Relaxed structures from a DFT study of interstitial H near the interface of SiO2 on 4H-SiC(1-100)

They can include metastable forms and reference structures, such as a clean host or a free molecule. Learned potentials proposed many of the starting structures, and made any amorphous part.

A periodic cell (C160H9O138Si224, charge -1), relaxed in HSE06:
531
Lattice="12.3112 10.0772 0 -12.3112 10.0772 0 -0.1149 0.7693 25.09" pbc="T T T"
Si -4.682 5.167 0.199
Si 4.531 5.28 0.183
C -4.539 7.072 0.206
C 7.772 7.07 0.21
C -7.698 7.193 0.165
C 1.495 7.186 0.24
C 4.615 7.194 0.163
H -9.267 10.031 0.189
H 3.043 10.032 0.183
Si -4.679 15.241 0.201
Si 4.531 15.357 0.187
Si 1.484 5.296 0.327
Si 1.484 15.372 0.335
C 1.497 17.262 0.256
Si -1.558 5.145 0.37
C -1.562 7.037 0.374
Si -1.557 15.223 0.377
C -1.562 17.115 0.385
Si 3.032 2.789 1.134
C -3.155 4.543 1.144
Si -9.247 7.765 1.143
Si -6.139 7.772 1.064
Si 3.063 7.765 1.134
Si 6.173 7.771 1.064
Si 3.032 12.865 1.138
C -3.154 14.62 1.149
C -6.232 14.656 1.063
C 6.079 14.657 1.064
Si -3.119 2.699 1.243
Si -0.009 2.65 1.174
C -0.005 4.538 1.189
C 3.04 4.682 1.196
Si -3.091 7.759 1.207
Si -0.024 7.762 1.189
Si 9.22 7.757 1.214
C -9.261 9.633 1.212
C -0.071 9.64 1.206
C 3.05 9.634 1.206
C -6.138 9.656 1.177
C -3.114 9.655 1.198
C 6.176 9.656 1.174
C 9.2 9.655 1.198
Si -0.011 12.727 1.174
Si -6.21 12.77 1.153
Si -3.121 12.775 1.245
Si 6.103 12.771 1.152
C -0.005 14.614 1.195
C 3.04 14.758 1.2
Si -0.024 17.839 1.2
C -0.068 19.717 1.212
C 1.536 2.09 2.043
Si -7.712 10.284 2.037
Si 4.599 10.283 2.031
C -7.756 12.182 2.015
C 1.535 12.167 2.041
C 4.557 12.182 2.013
C -1.561 2.083 2.084
Si -10.804 10.274 2.057
Si -4.642 10.27 2.105
Si -1.583 10.266 2.109
Si 1.505 10.274 2.051
Si 7.672 10.27 2.103
Si 10.731 10.266 2.111
C -4.674 12.166 2.081
C -1.563 12.16 2.085
C 7.639 12.166 2.079
Si -6.197 5.222 2.885
Si -3.127 5.217 2.926
Si 6.115 5.221 2.885
C -6.157 7.121 2.862
C -0.021 7.106 2.948
C 3.058 7.144 2.923
C 6.155 7.121 2.861
Si -3.127 15.293 2.931
C 3.059 17.221 2.93
Si -0.023 5.205 2.958
Si 3.05 5.256 2.958
C -3.098 7.113 2.956
Si -0.024 15.282 2.965
Si 3.05 15.334 2.962
C -3.098 17.189 2.962
C -0.02 17.182 2.957
Si -1.563 2.709 3.843
Si 1.519 2.712 3.825
C -4.663 4.6 3.809
C -1.579 4.597 3.823
C 1.516 4.602 3.848
C 4.59 4.606 3.813
Si -4.643 7.742 3.82
Si -1.559 7.738 3.843
Si 7.669 7.74 3.821
Si -7.702 7.759 3.793
Si 1.517 7.753 3.828
Si 4.608 7.757 3.787
C -10.805 9.64 3.833
C -7.711 9.647 3.815
C 1.503 9.64 3.826
C 4.6 9.646 3.809
Si -7.737 12.793 3.807
Si -4.657 12.789 3.84
Si -1.566 12.786 3.845
Si 1.517 12.79 3.823
Si 4.575 12.793 3.804
Si 7.657 12.789 3.836
C -4.664 14.677 3.812
C -1.58 14.674 3.829
C 4.59 14.684 3.814
Si -1.559 17.814 3.849
Si 1.518 17.83 3.836
C -4.639 9.63 3.858
C -1.572 9.626 3.862
C 7.674 9.629 3.855
C 10.743 9.626 3.864
C 1.516 14.68 3.853
Si -0.025 0.191 4.731
C -0.024 2.088 4.716
Si -9.258 10.268 4.71
Si -6.183 10.272 4.719
Si -3.105 10.267 4.743
Si -0.028 10.268 4.728
Si 3.051 10.268 4.7
Si 6.128 10.271 4.71
Si 9.209 10.265 4.74
C -9.264 12.164 4.706
C -6.197 12.165 4.697
C -3.108 12.164 4.723
C -0.025 12.166 4.712
C 3.048 12.164 4.701
C 6.116 12.165 4.692
C 9.205 12.163 4.72
Si -4.65 5.235 5.591
Si -1.572 5.233 5.601
Si 1.508 5.234 5.621
Si 4.591 5.234 5.591
C -7.711 7.132 5.578
C -4.642 7.126 5.594
C -1.564 7.123 5.613
C 1.511 7.128 5.608
C 4.599 7.131 5.573
C 7.67 7.125 5.594
Si -4.651 15.309 5.597
Si -1.575 15.309 5.609
Si 1.506 15.312 5.626
Si 4.59 15.314 5.59
C -1.563 17.2 5.619
C 1.514 17.206 5.616
Si -3.099 2.715 6.492
Si -0.032 2.715 6.489
Si 3.044 2.713 6.478
C -3.105 4.604 6.482
C -0.042 4.604 6.499
C 3.053 4.604 6.496
Si 3.058 7.75 6.481
Si -9.251 7.752 6.491
Si -6.176 7.756 6.479
Si -3.103 7.754 6.495
Si -0.031 7.751 6.505
Si 6.134 7.752 6.473
C -9.262 9.64 6.487
C -6.179 9.642 6.488
C -3.098 9.642 6.509
C -0.031 9.638 6.498
C 3.046 9.639 6.474
C 6.133 9.642 6.477
C 9.217 9.639 6.504
Si -6.187 12.79 6.467
Si -3.103 12.791 6.499
Si -0.035 12.793 6.484
Si 3.042 12.792 6.471
Si 6.126 12.792 6.458
C -6.189 14.678 6.473
C -3.108 14.681 6.492
C -0.043 14.682 6.504
C 3.053 14.683 6.499
C 6.122 14.679 6.466
Si -3.103 17.827 6.497
Si -0.029 17.827 6.511
C -0.027 19.715 6.502
Si 4.588 10.271 7.344
C -7.724 12.165 7.33
C 4.588 12.167 7.319
C 7.666 12.168 7.346
C -1.559 2.097 7.396
C 1.498 2.088 7.362
Si -10.802 10.271 7.383
Si -7.72 10.271 7.365
Si -4.64 10.277 7.382
Si -1.56 10.277 7.401
Si 1.506 10.271 7.372
Si 7.675 10.274 7.365
Si 10.755 10.274 7.398
C -4.649 12.169 7.355
C -1.556 12.175 7.39
C 1.497 12.166 7.353
C -6.168 7.13 8.245
C 6.141 7.126 8.238
Si -6.187 15.308 8.247
Si 6.122 15.317 8.234
Si -3.102 5.243 8.262
Si -0.05 5.236 8.282
Si 3.054 5.231 8.284
C -3.102 7.134 8.267
C -0.04 7.128 8.286
C 3.057 7.127 8.263
Si -3.108 15.312 8.28
Si -0.055 15.312 8.292
Si 3.051 15.314 8.286
C -3.102 17.207 8.271
C -0.039 17.205 8.293
C 3.061 17.207 8.275
Si 1.49 2.706 9.133
C -4.654 4.613 9.092
C 1.487 4.597 9.146
Si -7.688 7.749 9.148
Si 4.617 7.743 9.128
Si 1.51 7.752 9.15
Si 7.669 7.755 9.147
C -7.713 9.629 9.129
C -4.631 9.646 9.15
C 1.501 9.639 9.147
C 4.596 9.63 9.103
C 7.683 9.645 9.131
Si -7.715 12.792 9.087
Si -4.649 12.795 9.13
Si 1.483 12.785 9.123
Si 4.59 12.801 9.069
Si 7.666 12.805 9.111
C -4.656 14.687 9.119
Si -1.556 2.725 9.185
C -1.585 4.617 9.208
C 4.603 4.605 9.165
Si -4.637 7.767 9.153
Si -1.582 7.763 9.183
C -10.81 9.639 9.161
C -1.555 9.648 9.176
C 10.759 9.645 9.174
Si -1.56 12.799 9.182
C -1.586 14.693 9.221
C 1.487 14.676 9.15
C 4.607 14.689 9.164
Si -1.583 17.831 9.19
Si 1.512 17.83 9.16
C -9.259 12.134 9.917
C 3.052 12.136 9.897
C 6.11 12.173 9.933
Si -9.249 10.239 10.016
Si 3.061 10.239 9.992
Si -6.179 10.287 10.008
Si 6.129 10.295 9.958
Si 9.219 10.286 10.033
C -6.207 12.159 9.956
C -3.105 12.165 9.992
C 9.196 12.17 10.009
C -0.015 2.106 10.109
Si -3.095 10.294 10.054
Si -0.023 10.28 10.082
C -0.012 12.183 10.101
Si -0.024 20.356 10.09
Si -4.664 5.26 10.839
Si 1.479 5.242 10.914
C -7.641 7.137 10.932
C 1.512 7.134 10.925
C 4.657 7.127 10.906
C 7.662 7.147 10.93
C -4.633 7.158 10.934
Si -4.682 15.305 10.894
Si 1.475 15.321 10.92
C 1.514 17.213 10.935
Si 4.656 5.219 10.985
Si -1.598 5.276 11.014
C -1.609 7.17 10.987
Si -1.61 15.326 11.043
Si 4.648 15.319 10.976
C -1.611 17.23 10.996
Si -9.269 12.784 11.621
Si 3.028 12.786 11.594
C 3.026 4.596 11.733
C 6.139 9.726 11.713
Si -6.217 12.763 11.73
Si 6.065 12.777 11.685
C 3.032 14.675 11.733
C -3.193 4.583 11.772
Si 3.109 7.704 11.755
Si -6.128 7.849 11.837
Si -0.037 7.771 11.803
Si 6.154 7.864 11.767
C -9.239 9.581 11.797
C 3.082 9.579 11.766
C -6.162 9.723 11.779
C 9.222 9.707 11.818
Si -3.14 12.75 11.777
Si 9.211 12.782 11.777
C -3.194 14.622 11.81
C 6.206 14.647 11.842
Si -0.039 17.844 11.811
Si 3.111 17.788 11.774
Si -0.011 2.759 11.927
C -0.053 4.656 11.918
Si -3.145 7.861 11.872
C -0.015 9.633 11.875
C -3.098 9.736 11.851
Si -0.021 12.829 11.923
C -6.127 14.617 11.858
C -0.046 14.728 11.933
Si -3.156 17.906 11.854
C -0.023 19.71 11.888
Si 4.594 10.304 12.615
Si 7.652 10.367 12.624
C 1.615 12.123 12.648
C -7.796 12.182 12.596
C 4.514 12.19 12.557
C 7.602 12.227 12.602
C -4.7 12.3 12.638
C -1.582 2.095 12.709
C 1.617 2.061 12.663
Si -10.742 10.231 12.696
Si 1.579 10.209 12.68
Si -7.719 10.301 12.656
Si -4.665 10.468 12.711
C -1.587 12.17 12.695
Si -1.546 10.305 12.79
Si 10.754 10.298 12.792
O -3.617 4.955 13.127
O 3.287 6.925 13.202
O -3.58 14.817 13.2
O 3.287 17.007 13.221
O -0.095 7.101 13.3
O -0.085 17.179 13.309
Si 2.979 5.337 13.436
O 6.29 7.693 13.427
Si 2.99 15.419 13.437
O -5.92 7.528 13.459
O -3.338 7.587 13.496
Si 7.154 14.537 13.503
O -3.409 17.633 13.473
Si 0.07 5.509 13.606
Si -5.125 14.208 13.58
Si 0.081 15.586 13.622
H -1.654 2.489 13.731
H -1.67 12.572 13.713
O 7.313 12.923 13.848
O 2.133 2.54 13.936
O 2.127 12.606 13.924
H 4.646 9.856 14.019
H 6.222 6.296 14.092
H -7.693 9.835 14.057
O 7.636 9.793 14.147
Si -8.526 12.864 14.147
Si 3.766 12.863 14.096
O 1.552 5.261 14.174
O 1.77 9.618 14.177
O -10.596 9.704 14.222
O -4.692 9.758 14.191
O 1.569 15.335 14.181
O 3.994 4.422 14.316
Si -4.646 8.138 14.321
Si 7.634 8.171 14.305
O 3.998 14.484 14.313
O -1.443 9.824 14.36
O 10.791 9.823 14.367
O -5.553 15.678 14.513
O -5.669 5.121 14.848
O -0.927 5.072 14.8
O -0.894 15.182 14.841
O -5.711 13.537 14.962
O 4.225 12.133 15.43
O -8.152 12.177 15.53
Si 1.834 8.889 15.623
O 2.822 7.6 15.733
Si 1.738 19.062 15.665
O 2.758 17.794 15.751
O -4.635 7.83 15.911
O 7.584 7.909 15.883
O 0.287 8.485 15.944
Si -1.072 9.38 15.878
Si -1.167 19.465 15.897
Si -6.087 14.873 16.027
O 0.208 18.599 15.955
O 5.139 6.166 16.261
O -1.304 3.062 16.435
Si -0.987 4.649 16.36
O -1.202 13.136 16.426
Si -0.896 14.727 16.394
Si 6.097 15.214 16.365
O 5.037 16.441 16.451
O -2.315 8.656 16.591
O -2.388 18.697 16.601
Si 4.107 7.291 16.73
O 2.418 10.004 16.655
Si -8.349 7.496 16.829
O -10.05 10.069 16.758
O -0.74 10.649 16.802
O 11.444 10.662 16.827
O -4.688 15.133 16.818
Si 4.285 12.804 16.897
O 5.541 13.798 16.914
O 4.732 8.82 16.976
Si -8.099 12.913 16.977
O 2.925 3.815 17.116
O 0.425 4.889 17.146
O -2.209 5.402 17.078
O -7.711 8.991 17.089
O -6.844 13.868 17.138
O 0.559 14.934 17.12
Si -3.772 8.342 17.219
Si 8.45 8.309 17.21
O 3.043 13.795 17.181
O -2.058 15.47 17.21
O -4.917 5.29 17.266
Si -0.648 2.01 17.473
Si -0.567 12.07 17.461
Si 3.743 9.979 17.597
O 0.9 2.386 17.723
Si -8.738 10.124 17.719
Si 1.51 3.885 17.844
O 4.36 11.473 17.822
O 0.979 12.432 17.754
Si 1.599 13.922 17.865
Si -3.553 15.494 17.853
Si -3.529 5.518 18.002
O -4.513 9.616 17.952
O 7.77 9.597 17.979
O -8.156 11.61 17.956
O 3.409 6.929 18.168
O -3.781 17.092 18.212
O 3.246 17.146 18.224
O -3.61 7.129 18.321
O -1.308 2.148 18.936
O -1.266 12.2 18.903
O -3.464 4.351 19.148
O 3.305 9.458 19.067
O -3.594 14.389 19.064
O -9.135 9.56 19.188
O 1.771 4.296 19.384
O 1.831 14.373 19.398
Si 3.399 7.888 19.47
Si -4.304 10.18 19.49
Si 8.002 10.176 19.505
Si -8.982 7.988 19.555
O -2.733 9.775 19.635
O 9.572 9.759 19.642
O -4.456 11.827 19.79
O 7.874 11.84 19.786
O -7.507 7.743 20.155
O 4.827 7.676 20.181
O 2.09 7.563 20.348
O -0.597 8.178 20.342
Si -3.807 13.314 20.273
Si 8.532 13.312 20.314
O -0.611 18.238 20.37
Si -1.056 2.165 20.535
O -5.311 9.285 20.454
O 6.992 9.296 20.475
Si -1.051 12.246 20.504
O 2.085 17.669 20.48
Si -1.637 9.374 20.745
Si -1.645 19.445 20.757
Si 1.184 4.333 20.881
Si 1.201 14.403 20.881
O 0.161 3.09 21.04
Si 0.644 7.349 21.027
O -0.804 10.736 21.047
O 11.514 10.723 21.044
O -2.43 12.897 21.025
O 0.174 13.163 21.011
O -2.435 2.787 21.1
O 0.393 5.745 21.061
Si 6.108 8.039 21.079
Si -6.215 8.053 21.067
O 0.397 15.808 21.064
Si 0.615 17.415 21.082
O -5.392 6.664 21.261
O 6.959 6.675 21.28
O -4.528 14.25 21.434
O 7.764 14.248 21.44
O 2.413 4.141 21.959
O -2.615 8.954 21.952
O 9.685 8.96 21.966
O 2.418 14.21 21.969
Si -4.522 5.634 22.172
Si -4.496 15.704 22.177
O -3.082 6.413 22.361
O -3.057 16.485 22.381
O 0.689 7.91 22.531
O 5.489 8.347 22.535
O -6.831 8.352 22.526
O 0.634 17.968 22.589
Si -2.929 7.876 23.076
O -9.375 8.978 23.141
O 2.948 9 23.141
Si -2.93 17.954 23.088
Si 2.734 4.51 23.501
Si 2.736 14.585 23.51
Si 1.417 8.798 23.643
Si -7.835 8.933 23.625
Si 4.486 8.938 23.625
O -4.998 5.462 23.727
O -11.548 10.299 23.704
O 0.756 10.3 23.696
O -4.981 15.529 23.731
Si 1.407 18.868 23.662
O 4.084 5.42 23.766
O -7.337 10.494 23.757
O 4.985 10.498 23.753
O 4.085 15.496 23.77
O 1.454 5.422 23.923
O -4.296 8.234 23.923
O 8.01 8.232 23.928
O -1.82 10.946 23.915
O 10.499 10.948 23.916
O -4.662 10.979 23.885
O 7.657 10.98 23.883
O 1.456 15.499 23.929
H -1.623 5.494 24.051
O -1.651 8.098 24.055
H -1.617 15.574 24.058
O -1.659 18.189 24.071
Si -0.324 1.037 24.586
O 2.857 3.268 24.58
Si -0.33 11.115 24.581
Si -6.136 11.196 24.576
Si 6.183 11.198 24.574
Si -3.24 11.287 24.625
Si 9.078 11.286 24.625
O 2.859 13.343 24.584
O -0.088 2.653 24.787
O -0.093 12.731 24.785
O -6.351 12.803 24.766
O 5.967 12.805 24.765
O -3.228 12.906 24.835
O 9.088 12.906 24.834
